Relaxed surfaces of Sm2Rh3Zn (R-3m)

Miller indices refer to the conventional cell with roughly a = 5.5 Å, c = 12.2 Å. A slab's termination, or an adsorbate's site, needn't be the most stable one. Unless it was free, the lattice is the bulk crystal's, which may come from another functional.

A (20-25) slab (30 Rh, 20 Sm and 10 Zn atoms), relaxed in RPBE with the first 37 atoms held:
60
Lattice="5.6642 0 0 0 23.1482 0 0 0 24.1406" pbc="T T F"
Zn 0 0.149 6.469
Sm 0 5.279 6.902
Sm 2.832 16.861 6.909
Rh 2.832 19.564 7.447
Rh 0 7.993 7.456
Rh 1.47 1.949 7.62
Rh 4.195 1.949 7.62
Rh 1.429 13.478 7.662
Rh 4.235 13.478 7.662
Sm 0 10.729 7.788
Sm 2.832 22.277 7.89
Sm 2.832 8.548 8.15
Zn 2.832 4.072 8.196
Zn 0 15.568 8.199
Sm 0 20.129 8.185
Rh 0 0.034 9.013
Rh 2.832 11.588 8.956
Rh 1.396 17.618 9.137
Rh 4.268 17.618 9.137
Rh 1.417 6.06 9.151
Rh 4.247 6.06 9.151
Sm 0 3.215 9.654
Sm 2.832 14.822 9.675
Zn 0 8.12 10.023
Zn 2.832 19.672 10.03
Sm 0 12.89 10.148
Sm 2.832 1.299 10.217
Rh 2.832 4.349 10.82
Rh 1.418 10.145 10.789
Rh 4.246 10.145 10.789
Rh 0 15.924 10.82
Rh 1.418 21.702 10.852
Rh 4.246 21.702 10.852
Sm 2.832 7.4 11.424
Sm 0 18.957 11.493
Zn 0 0.579 11.618
Zn 2.832 12.175 11.611
Sm 0 5.486 11.991
Sm 2.832 17.029 11.969
Rh 1.417 2.641 12.49
Rh 4.247 2.641 12.49
Rh 1.398 14.228 12.498
Rh 4.266 14.228 12.498
Rh 0 8.676 12.629
Rh 2.832 20.257 12.687
Zn 2.832 4.631 13.446
Zn 0 16.266 13.446
Sm 2.832 0.148 13.485
Sm 0 11.72 13.459
Sm 2.832 9.566 13.767
Sm 0 21.128 13.84
Rh 1.468 6.757 14.021
Rh 4.196 6.757 14.021
Rh 1.426 18.363 13.988
Rh 4.238 18.363 13.988
Rh 0 0.708 14.183
Rh 2.832 12.279 14.192
Sm 0 3.421 14.741
Sm 2.832 14.979 14.729
Zn 0 8.566 15.174

A (11-23) slab with N added as an adsorbate (1 N, 24 Rh, 16 Sm and 8 Zn atoms), relaxed in RPBE with the first 33 atoms held:
49
Lattice="9.5729 0 0 2.3886 10.2075 0 0 0 24.7782" pbc="T T F"
Rh 3.37 5.569 6.877
Sm 8.09 4.017 7.322
Sm 9.267 8.912 7.311
Zn 5.745 6.302 7.641
Rh 9.429 1.081 7.702
Zn 4.606 1.159 7.664
Rh 10.522 6.227 7.704
Sm 3.24 8.225 7.665
Sm 1.928 3.107 7.837
Rh 5.153 3.778 7.865
Rh 6.29 8.927 7.895
Rh 6.872 1.669 8.78
Rh 7.962 6.805 8.831
Sm 2.078 0.274 9.732
Sm 3.284 5.47 9.713
Rh 9.636 4.822 9.816
Zn 9.099 2.31 9.936
Rh 10.85 9.937 9.855
Rh 4.286 2.318 9.995
Zn 10.279 7.433 9.962
Rh 5.456 7.44 10.053
Sm 6.494 4.384 10.262
Sm 7.684 9.501 10.27
Rh 1.811 2.94 11.059
Rh 2.966 8.045 11.219
Sm 6.666 1.485 12.008
Sm 7.856 6.601 12.016
Rh 8.894 3.546 12.225
Zn 4.072 3.552 12.316
Zn 5.251 8.675 12.342
Rh 10.064 8.667 12.284
Rh 3.5 1.049 12.423
Rh 4.714 6.163 12.463
Sm 0.397 0.628 12.613
Sm 1.497 5.404 12.649
Rh 6.382 4.226 13.475
Rh 7.495 9.25 13.464
Rh 8.097 2.115 14.381
Rh 9.21 7.257 14.408
Sm 2.82 7.915 14.416
Zn 8.607 4.754 14.635
Rh 3.791 4.876 14.57
Zn 9.738 9.893 14.589
Rh 5.081 9.928 14.651
Sm 4.87 2.005 15.035
Sm 6.211 6.941 14.974
Sm 1.339 2.74 15.218
Rh 1.414 5.565 15.491
N 2.865 1.183 15.823

A (11-23) slab with N added as an adsorbate (1 N, 24 Rh, 16 Sm and 8 Zn atoms), relaxed in RPBE with the first 33 atoms held:
49
Lattice="9.5729 0 0 2.3886 10.2075 0 0 0 24.7782" pbc="T T F"
Rh 3.37 5.569 6.877
Sm 8.09 4.017 7.322
Sm 9.267 8.912 7.311
Zn 5.745 6.302 7.641
Rh 9.429 1.081 7.702
Zn 4.606 1.159 7.664
Rh 10.522 6.227 7.704
Sm 3.24 8.225 7.665
Sm 1.928 3.107 7.837
Rh 5.153 3.778 7.865
Rh 6.29 8.927 7.895
Rh 6.872 1.669 8.78
Rh 7.962 6.805 8.831
Sm 2.078 0.274 9.732
Sm 3.284 5.47 9.713
Rh 9.636 4.822 9.816
Zn 9.099 2.31 9.936
Rh 10.85 9.937 9.855
Rh 4.286 2.318 9.995
Zn 10.279 7.433 9.962
Rh 5.456 7.44 10.053
Sm 6.494 4.384 10.262
Sm 7.684 9.501 10.27
Rh 1.811 2.94 11.059
Rh 2.966 8.045 11.219
Sm 6.666 1.485 12.008
Sm 7.856 6.601 12.016
Rh 8.894 3.546 12.225
Zn 4.072 3.552 12.316
Zn 5.251 8.675 12.342
Rh 10.064 8.667 12.284
Rh 3.5 1.049 12.423
Rh 4.714 6.163 12.463
Sm 0.321 0.43 12.59
Sm 1.507 5.53 12.595
Rh 6.368 4.154 13.441
Rh 7.53 9.317 13.489
Rh 8.076 2.053 14.375
Rh 9.23 7.203 14.397
Sm 1.547 2.698 14.623
Rh 3.791 4.712 14.556
Zn 8.607 4.671 14.611
Zn 9.778 9.819 14.622
Sm 2.81 7.781 14.712
Rh 5.195 10.006 14.664
Sm 5.053 1.991 14.99
Sm 6.19 6.885 15.094
Rh 1.375 5.334 15.457
N 4.704 8.481 15.689

A (11-23) slab with N added as an adsorbate (1 N, 24 Rh, 16 Sm and 8 Zn atoms), relaxed in RPBE with the first 33 atoms held:
49
Lattice="9.5729 0 0 2.3886 10.2075 0 0 0 24.7782" pbc="T T F"
Rh 3.37 5.569 6.877
Sm 8.09 4.017 7.322
Sm 9.267 8.912 7.311
Zn 5.745 6.302 7.641
Rh 9.429 1.081 7.702
Zn 4.606 1.159 7.664
Rh 10.522 6.227 7.704
Sm 3.24 8.225 7.665
Sm 1.928 3.107 7.837
Rh 5.153 3.778 7.865
Rh 6.29 8.927 7.895
Rh 6.872 1.669 8.78
Rh 7.962 6.805 8.831
Sm 2.078 0.274 9.732
Sm 3.284 5.47 9.713
Rh 9.636 4.822 9.816
Zn 9.099 2.31 9.936
Rh 10.85 9.937 9.855
Rh 4.286 2.318 9.995
Zn 10.279 7.433 9.962
Rh 5.456 7.44 10.053
Sm 6.494 4.384 10.262
Sm 7.684 9.501 10.27
Rh 1.811 2.94 11.059
Rh 2.966 8.045 11.219
Sm 6.666 1.485 12.008
Sm 7.856 6.601 12.016
Rh 8.894 3.546 12.225
Zn 4.072 3.552 12.316
Zn 5.251 8.675 12.342
Rh 10.064 8.667 12.284
Rh 3.5 1.049 12.423
Rh 4.714 6.163 12.463
Sm 0.309 0.549 12.514
Sm 1.545 5.589 12.606
Rh 6.409 4.098 13.48
Rh 7.468 9.306 13.541
Rh 8.126 2.064 14.381
Rh 9.242 7.253 14.393
Sm 1.549 2.775 14.618
Rh 3.874 4.615 14.613
Zn 8.672 4.733 14.64
Sm 2.825 8.104 14.579
Zn 9.735 9.859 14.606
Rh 5.019 10.033 14.602
Sm 5.024 1.863 14.989
Sm 5.935 6.737 15.023
Rh 1.559 5.651 15.434
N 3.581 6.196 15.694

A (11-23) slab (24 Rh, 16 Sm and 8 Zn atoms), relaxed in RPBE with the first 33 atoms held:
48
Lattice="9.5729 0 0 2.3886 10.2075 0 0 0 24.7782" pbc="T T F"
Rh 3.37 5.569 6.877
Sm 8.09 4.017 7.322
Sm 9.267 8.912 7.311
Zn 5.745 6.302 7.641
Rh 9.429 1.081 7.702
Zn 4.606 1.159 7.664
Rh 10.522 6.227 7.704
Sm 3.24 8.225 7.665
Sm 1.928 3.107 7.837
Rh 5.153 3.778 7.865
Rh 6.29 8.927 7.895
Rh 6.872 1.669 8.78
Rh 7.962 6.805 8.831
Sm 2.078 0.274 9.732
Sm 3.284 5.47 9.713
Rh 9.636 4.822 9.816
Zn 9.099 2.31 9.936
Rh 10.85 9.937 9.855
Rh 4.286 2.318 9.995
Zn 10.279 7.433 9.962
Rh 5.456 7.44 10.053
Sm 6.494 4.384 10.262
Sm 7.684 9.501 10.27
Rh 1.811 2.94 11.059
Rh 2.966 8.045 11.219
Sm 6.666 1.485 12.008
Sm 7.856 6.601 12.016
Rh 8.894 3.546 12.225
Zn 4.072 3.552 12.316
Zn 5.251 8.675 12.342
Rh 10.064 8.667 12.284
Rh 3.5 1.049 12.423
Rh 4.714 6.163 12.463
Sm 0.31 0.502 12.545
Sm 1.488 5.516 12.561
Rh 6.39 4.184 13.446
Rh 7.477 9.312 13.5
Rh 8.046 2.06 14.388
Rh 9.201 7.205 14.41
Sm 2.844 7.875 14.441
Sm 1.53 2.763 14.61
Zn 8.606 4.685 14.636
Rh 3.829 4.761 14.577
Zn 9.739 9.825 14.618
Rh 4.917 9.908 14.575
Sm 5.074 2.058 14.964
Sm 6.258 6.971 14.955
Rh 1.41 5.415 15.402
